Relaxed structures from a DFT study of CCHCHC adsorbed on Ru(10-11)

They can include metastable forms and reference structures, such as a clean host or a free molecule. Learned potentials proposed many of the starting structures, and made any amorphous part.

A slab (C4H2Ru56), relaxed in rev-vdW-DF2 with the first 28 atoms held:
62
Lattice="9.7555 0 0 -4.8777 9.4871 0 0 0 22.5" pbc="T T F"
Ru 3.493 0 6
Ru 8.371 1.355 6
Ru 3.493 2.711 6
Ru -1.385 4.066 6
Ru 3.493 5.421 6
Ru -1.385 6.777 6
Ru 3.493 8.132 6
Ru 0.866 0 6.343
Ru 5.743 1.355 6.343
Ru 0.866 2.711 6.343
Ru 5.744 4.066 6.343
Ru 0.866 5.421 6.343
Ru 5.744 6.777 6.343
Ru 0.866 8.132 6.343
Ru 7.241 0 8.058
Ru 2.363 1.355 8.058
Ru 7.241 2.711 8.058
Ru 2.363 4.066 8.058
Ru -2.515 5.421 8.058
Ru 2.363 6.777 8.058
Ru -2.515 8.132 8.058
Ru 4.614 0 8.401
Ru -0.264 1.355 8.401
Ru 4.614 2.711 8.401
Ru -0.264 4.066 8.401
Ru 4.614 5.421 8.401
Ru -0.264 6.777 8.401
Ru 4.614 8.132 8.401
Ru 1.203 0.002 10.136
Ru 6.097 1.364 10.142
Ru 1.219 2.713 10.14
Ru 6.081 4.072 10.135
Ru 6.097 6.781 10.117
Ru 1.228 5.426 10.152
Ru 1.226 8.136 10.154
Ru 8.341 0.012 10.483
Ru 3.463 1.346 10.495
Ru 8.343 2.728 10.494
Ru 3.463 4.062 10.482
Ru -1.41 5.429 10.463
Ru 3.459 6.781 10.467
Ru -1.408 8.131 10.466
Ru 0.125 1.347 12.143
Ru 5.003 2.73 12.144
Ru 4.986 5.429 12.122
Ru 4.987 8.129 12.124
Ru 4.992 0.024 12.185
Ru 0.117 4.059 12.184
Ru 0.169 6.785 12.3
Ru 7.199 1.36 12.427
Ru 2.318 2.715 12.423
Ru 2.399 5.408 12.44
Ru -2.535 6.778 12.448
Ru 2.399 8.163 12.44
Ru 2.344 0.026 12.495
Ru 7.223 4.048 12.498
C -1.204 5.388 13.347
C -1.214 8.166 13.345
C -0.444 6.063 14.37
C -0.45 7.498 14.37
H 0.198 5.525 15.075
H 0.186 8.043 15.077

A slab (C4H2Ru56), relaxed in rev-vdW-DF2 with the first 28 atoms held:
62
Lattice="9.7555 0 0 -4.8777 9.4871 0 0 0 22.5" pbc="T T F"
Ru 3.493 0 6
Ru 8.371 1.355 6
Ru 3.493 2.711 6
Ru -1.385 4.066 6
Ru 3.493 5.421 6
Ru -1.385 6.777 6
Ru 3.493 8.132 6
Ru 0.866 0 6.343
Ru 5.743 1.355 6.343
Ru 0.866 2.711 6.343
Ru 5.744 4.066 6.343
Ru 0.866 5.421 6.343
Ru 5.744 6.777 6.343
Ru 0.866 8.132 6.343
Ru 7.241 0 8.058
Ru 2.363 1.355 8.058
Ru 7.241 2.711 8.058
Ru 2.363 4.066 8.058
Ru -2.515 5.421 8.058
Ru 2.363 6.777 8.058
Ru -2.515 8.132 8.058
Ru 4.614 0 8.401
Ru -0.264 1.355 8.401
Ru 4.614 2.711 8.401
Ru -0.264 4.066 8.401
Ru 4.614 5.421 8.401
Ru -0.264 6.777 8.401
Ru 4.614 8.132 8.401
Ru 6.104 1.358 10.137
Ru 1.238 2.721 10.133
Ru 6.093 4.066 10.145
Ru 1.224 5.43 10.136
Ru 6.103 6.779 10.134
Ru 1.214 8.142 10.146
Ru -3.636 9.484 10.133
Ru 3.485 1.362 10.472
Ru 8.349 2.719 10.464
Ru 3.477 4.087 10.476
Ru -1.406 5.408 10.502
Ru 3.472 6.8 10.501
Ru -1.404 8.12 10.477
Ru 3.472 9.483 10.464
Ru 4.979 2.717 12.136
Ru 4.996 5.421 12.147
Ru 0.123 6.786 12.145
Ru 0.099 9.486 12.133
Ru 0.131 1.363 12.204
Ru 0.131 4.047 12.222
Ru 5.011 8.167 12.224
Ru 2.376 0.016 12.429
Ru 2.373 2.712 12.428
Ru 2.322 5.411 12.426
Ru -2.561 6.794 12.421
Ru 7.229 1.358 12.52
Ru 7.236 4.123 12.464
Ru 2.36 8.082 12.468
C -1.098 2.755 13.341
C 3.782 9.447 13.342
C 8.113 0.645 14.495
C 8.113 2.071 14.495
H 7.582 0.109 15.289
H 7.582 2.606 15.291

A slab (C4H2Ru56), relaxed in rev-vdW-DF2 with the first 28 atoms held:
62
Lattice="9.7555 0 0 -4.8777 9.4871 0 0 0 22.5" pbc="T T F"
Ru 3.493 0 6
Ru 8.371 1.355 6
Ru 3.493 2.711 6
Ru -1.385 4.066 6
Ru 3.493 5.421 6
Ru -1.385 6.777 6
Ru 3.493 8.132 6
Ru 0.866 0 6.343
Ru 5.743 1.355 6.343
Ru 0.866 2.711 6.343
Ru 5.744 4.066 6.343
Ru 0.866 5.421 6.343
Ru 5.744 6.777 6.343
Ru 0.866 8.132 6.343
Ru 7.241 0 8.058
Ru 2.363 1.355 8.058
Ru 7.241 2.711 8.058
Ru 2.363 4.066 8.058
Ru -2.515 5.421 8.058
Ru 2.363 6.777 8.058
Ru -2.515 8.132 8.058
Ru 4.614 0 8.401
Ru -0.264 1.355 8.401
Ru 4.614 2.711 8.401
Ru -0.264 4.066 8.401
Ru 4.614 5.421 8.401
Ru -0.264 6.777 8.401
Ru 4.614 8.132 8.401
Ru 1.238 0.02 10.143
Ru 6.086 1.354 10.14
Ru 1.23 2.716 10.141
Ru 6.129 6.754 10.14
Ru 1.209 8.137 10.14
Ru 6.092 4.072 10.156
Ru 1.21 5.433 10.156
Ru 8.346 0.015 10.445
Ru 3.472 1.378 10.466
Ru 8.352 2.705 10.507
Ru 3.46 4.069 10.495
Ru -1.391 5.394 10.468
Ru 3.462 6.778 10.464
Ru -1.415 8.129 10.491
Ru 4.992 0.007 12.143
Ru 5.013 2.702 12.146
Ru 4.994 5.398 12.135
Ru 0.12 6.793 12.149
Ru 4.994 8.128 12.101
Ru 0.119 1.384 12.213
Ru 0.126 4.095 12.15
Ru 2.357 2.754 12.431
Ru 7.212 4.074 12.433
Ru 2.344 5.444 12.422
Ru 2.39 0.048 12.527
Ru 7.218 1.357 12.461
Ru -2.549 6.776 12.538
Ru 2.364 8.137 12.481
C 8.707 0.012 13.312
C -3.528 8.116 13.678
C -0.117 0.495 14.311
C -3.739 9.251 14.504
H -0.398 1.259 15.044
H 1.773 0.004 15.366
